Relaxed crystal structures

PdAuO2 (C2/m), relaxed in r2SCAN+rVV10:
{"group": "C2/m", "cell": {"a": 12.457, "b": 3.029, "c": 6.131, "beta": 109.05}, "sites": [["Pd", "2a", 0, 0, 0], ["Pd", "2d", 0, 0.5, 0.5], ["Au", "4i", 0.2334, 0, 0.784], ["O", "4i", 0.0609, 0, 0.7269], ["O", "4i", 0.4003, 0, 0.8325]]}

PdAuO2 (P2/m), relaxed in r2SCAN+rVV10:
{"group": "P2/m", "cell": {"a": 6.509, "b": 3.043, "c": 6.175, "beta": 120.16}, "sites": [["Au", "1a", 0, 0, 0], ["Au", "1f", 0, 0.5, 0.5], ["Pd", "1d", 0.5, 0, 0], ["Pd", "1h", 0.5, 0.5, 0.5], ["O", "2m", 0.2755, 0, 0.3456], ["O", "2n", 0.3741, 0.5, 0.7443]]}
